Relaxed crystal structures

AgInHfS4 (Imma), relaxed in r2SCAN+rVV10:
{"group": "Imma", "cell": {"a": 7.454, "b": 7.575, "c": 10.991}, "sites": [["In", "4a", 0, 0, 0], ["Hf", "4d", 0.25, 0.25, 0.75], ["Ag", "4e", 0, 0.25, 0.3776], ["S", "8h", 0, -0.0207, 0.2475], ["S", "8i", 0.2353, 0.25, -0.0164]]}

Ag2ScInS4 (I-4), relaxed in r2SCAN+rVV10:
{"group": "I-4", "cell": {"a": 5.805, "c": 11.422}, "sites": [["Ag", "2a", 0, 0, 0], ["Ag", "2c", 0, 0.5, 0.25], ["In", "2b", 0, 0, 0.5], ["Sc", "2d", 0, 0.5, 0.75], ["S", "8g", 0.2635, 0.2489, 0.1258]]}

Ag3ScIn2Te6 (I-42d), relaxed in r2SCAN+rVV10:
{"group": "I-42d", "cell": {"a": 6.469, "c": 38.443}, "sites": [["Ag", "4a", 0, 0, 0], ["Ag", "8c", 0, 0, 0.3323], ["Sc", "4b", 0, 0, 0.5], ["In", "8c", 0, 0, 0.1657], ["Te", "8d", 0.2588, 0.25, 0.125], ["Te", "16e", 0.2511, 0.2518, 0.2915]]}

AgScTe2 (I-42d), relaxed in r2SCAN+rVV10:
{"group": "I-42d", "cell": {"a": 6.428, "c": 12.987}, "sites": [["Ag", "4a", 0, 0, 0], ["Sc", "4b", 0, 0, 0.5], ["Te", "8d", 0.2518, 0.25, 0.125]]}

Ag5ScIn4S10 (I-42d), relaxed in r2SCAN+rVV10:
{"group": "I-42d", "cell": {"a": 5.848, "c": 56.475}, "sites": [["Ag", "4a", 0, 0, 0], ["Ag", "8c", 0, 0, 0.2021], ["Ag", "8c", 0, 0, 0.4003], ["Sc", "4b", 0, 0, 0.5], ["In", "8c", 0, 0, 0.1], ["In", "8c", 0, 0, 0.3007], ["S", "8d", 0.241, 0.25, 0.125], ["S", "16e", 0.2679, 0.2469, 0.0247], ["S", "16e", 0.2569, 0.2543, 0.4252]]}

Ag5ScIn4Se10 (I-42d), relaxed in r2SCAN+rVV10:
{"group": "I-42d", "cell": {"a": 6.106, "c": 59.123}, "sites": [["Ag", "4a", 0, 0, 0], ["Ag", "8c", 0, 0, 0.2011], ["Ag", "8c", 0, 0, 0.4], ["Sc", "4b", 0, 0, 0.5], ["In", "8c", 0, 0, 0.0999], ["In", "8c", 0, 0, 0.3005], ["Se", "8d", 0.2447, 0.25, 0.125], ["Se", "16e", 0.2622, 0.2485, 0.0247], ["Se", "16e", 0.2527, 0.2521, 0.4251]]}

Ag2ScInS4 (P2/m), relaxed in r2SCAN+rVV10:
{"group": "P2/m", "cell": {"a": 6.48, "b": 3.735, "c": 6.487, "beta": 88.36}, "sites": [["Sc", "1a", 0, 0, 0], ["In", "1e", 0.5, 0.5, 0], ["Ag", "1c", 0, 0, 0.5], ["Ag", "1h", 0.5, 0.5, 0.5], ["S", "2m", 0.3268, 0, 0.2288], ["S", "2n", 0.8359, 0.5, 0.2298]]}

AgInHfS4 (P4122), relaxed in r2SCAN+rVV10:
{"group": "P4_122", "cell": {"a": 7.651, "c": 10.592}, "sites": [["In", "4a", 0, 0.2492, 0], ["Hf", "4b", 0.5, 0.2625, 0], ["Ag", "4c", 0.2398, 0.2398, 0.375], ["S", "8d", -0.0272, 0.2602, 0.2437], ["S", "8d", 0.51, 0.2587, 0.2398]]}

Ag2ScIn2TaS8 (P2221), relaxed in r2SCAN+rVV10:
{"group": "P222_1", "cell": {"a": 7.663, "b": 7.63, "c": 10.455}, "sites": [["In", "2a", 0.2515, 0, 0], ["In", "2c", 0, 0.2285, 0.25], ["Sc", "2b", 0.2626, 0.5, 0], ["Ta", "2d", 0.5, 0.2915, 0.25], ["Ag", "4e", 0.2404, 0.2297, 0.6183], ["S", "4e", -0.0295, 0.2585, 0.4924], ["S", "4e", 0.5059, 0.2544, 0.4801], ["S", "4e", 0.2739, -0.0319, 0.755], ["S", "4e", 0.2653, 0.509, 0.7525]]}

AgInZrS4 (P4122), relaxed in r2SCAN+rVV10:
{"group": "P4_122", "cell": {"a": 7.683, "c": 10.626}, "sites": [["In", "4a", 0, 0.2459, 0], ["Zr", "4b", 0.5, 0.2619, 0], ["Ag", "4c", 0.2406, 0.2406, 0.375], ["S", "8d", -0.0241, 0.2583, 0.2424], ["S", "8d", 0.5112, 0.2566, 0.2413]]}

Ag2In2HfTiS8 (P2221), relaxed in r2SCAN+rVV10:
{"group": "P222_1", "cell": {"a": 7.57, "b": 7.631, "c": 10.436}, "sites": [["In", "2a", 0.2566, 0, 0], ["In", "2c", 0, 0.243, 0.25], ["Hf", "2b", 0.2692, 0.5, 0], ["Ti", "2d", 0.5, 0.275, 0.25], ["Ag", "4e", 0.2403, 0.2357, 0.6288], ["S", "4e", -0.0307, 0.2609, 0.4974], ["S", "4e", 0.5025, 0.2595, 0.4825], ["S", "4e", 0.2702, -0.0345, 0.7554], ["S", "4e", 0.2652, 0.513, 0.7571]]}

AgInHfS4 (P2/m), relaxed in r2SCAN+rVV10:
{"group": "P2/m", "cell": {"a": 6.506, "b": 3.699, "c": 6.472, "beta": 85.14}, "sites": [["Hf", "1a", 0, 0, 0], ["In", "1e", 0.5, 0.5, 0], ["Ag", "1c", 0, 0, 0.5], ["S", "2m", 0.3122, 0, 0.219], ["S", "2n", 0.831, 0.5, 0.2304]]}

AgInHfS4 (P2/m), relaxed in r2SCAN+rVV10:
{"group": "P2/m", "cell": {"a": 6.588, "b": 3.689, "c": 6.612, "beta": 107.22}, "sites": [["Ag", "1a", 0, 0, 0], ["In", "1g", 0.5, 0, 0.5], ["Hf", "1f", 0, 0.5, 0.5], ["S", "2m", 0.22, 0, 0.7306], ["S", "2n", 0.2612, 0.5, 0.2749]]}
